Relaxed structures: Pa-3 PdAs2(100) on I4/mmm K2UO4(001)

1 cell of PdAs2(100) on 2 of K2UO4(001), with [001] along [1-10]; the film is strained by +1.5% and +1.5% in the plane and −0.8% along its normal. The learned potential PET-MAD placed the film on the substrate, for up to three pairs of terminations. DFT then relaxed up to 6 Å on each side of the interface, with the rest of the substrate held and the rest of the film rigid, and the same atoms of each slab alone.

The interface (16 As, 12 K, 24 O, 8 Pd and 6 U atoms), relaxed in r2SCAN+rVV10:
66
Lattice="4.3129 4.3129 0 -4.3129 4.3129 0 0 0 43.2" pbc="T T F"
O -0.005 0.007 6.829
K 2.154 2.157 6.779
O -0.005 4.32 6.829
K 2.154 6.47 6.779
U -0.004 0.004 8.746
O -0.009 2.16 8.74
O -2.161 4.314 8.734
U -0.004 4.317 8.746
O 2.152 4.314 8.734
O -0.009 6.473 8.74
O -0.003 0.005 10.676
K -2.156 2.163 10.743
K 2.157 2.163 10.743
O -0.003 4.318 10.676
K 0 0 13.294
K 0 4.313 13.294
O -2.156 2.156 13.354
O 2.156 2.156 13.354
U -2.156 2.156 15.29
O 0 2.156 15.29
U 2.156 2.156 15.29
O -2.157 4.313 15.29
O 2.157 4.313 15.29
O 0 6.469 15.29
O -2.156 2.156 17.226
O 2.156 2.156 17.226
K 0 0 17.285
K 0 4.313 17.285
K 2.13 2.159 19.875
O 0.079 4.219 19.943
O 4.225 4.365 19.944
K 2.171 6.426 19.875
O -2.162 4.281 21.775
O -0.016 6.443 21.787
U -0.01 4.293 21.872
U -0.005 8.6 21.87
O 0.005 2.136 21.956
O 2.146 4.303 21.967
K -2.141 2.142 23.825
K 2.153 2.153 23.824
O -0.116 4.362 23.8
O 0.076 8.507 23.785
As -0.194 5.115 26.597
As -3.347 3.973 26.709
Pd -2.372 6.131 27.018
Pd 1.955 6.086 27.063
As -0.236 2.816 27.438
As 2.963 3.922 27.469
As -2.918 4.359 29.247
As 0.235 5.535 29.215
Pd -0.726 3.332 29.89
Pd -0.81 7.717 29.901
As 1.387 2.188 30.494
As 2.359 5.527 30.495
As -0.783 4.371 32.181
As 0.237 7.664 32.179
Pd -2.93 5.49 32.836
Pd 1.357 5.518 32.836
As -0.776 2.316 33.48
As 2.495 3.357 33.476
As -2.856 4.578 35.267
As 0.444 5.589 35.268
Pd -0.672 3.393 35.695
Pd -0.74 7.774 35.691
As 1.474 2.42 36.382
As 2.603 5.608 36.378

The strained slab of Pa-3 PdAs2(100) alone (16 As and 8 Pd atoms), relaxed in r2SCAN+rVV10:
24
Lattice="4.3129 4.3129 0 -4.3129 4.3129 0 0 0 23.04" pbc="T T F"
As -3.331 3.951 6.664
As -0.189 5.121 6.665
Pd -2.378 6.128 6.856
Pd 1.989 6.074 6.856
As -0.231 2.773 7.342
As 2.946 3.908 7.34
As -3.017 4.245 9.169
As 0.103 5.437 9.17
Pd -0.83 3.222 9.802
Pd -0.919 7.624 9.801
As 1.284 2.087 10.394
As 2.26 5.425 10.394
As -0.894 4.267 12.089
As 0.126 7.559 12.087
Pd -3.041 5.385 12.743
Pd 1.246 5.414 12.743
As -0.887 2.212 13.387
As 2.384 3.253 13.384
As -2.967 4.474 15.175
As 0.333 5.484 15.175
Pd -0.783 3.289 15.602
Pd -0.851 7.67 15.599
As 1.363 2.316 16.289
As 2.492 5.503 16.285
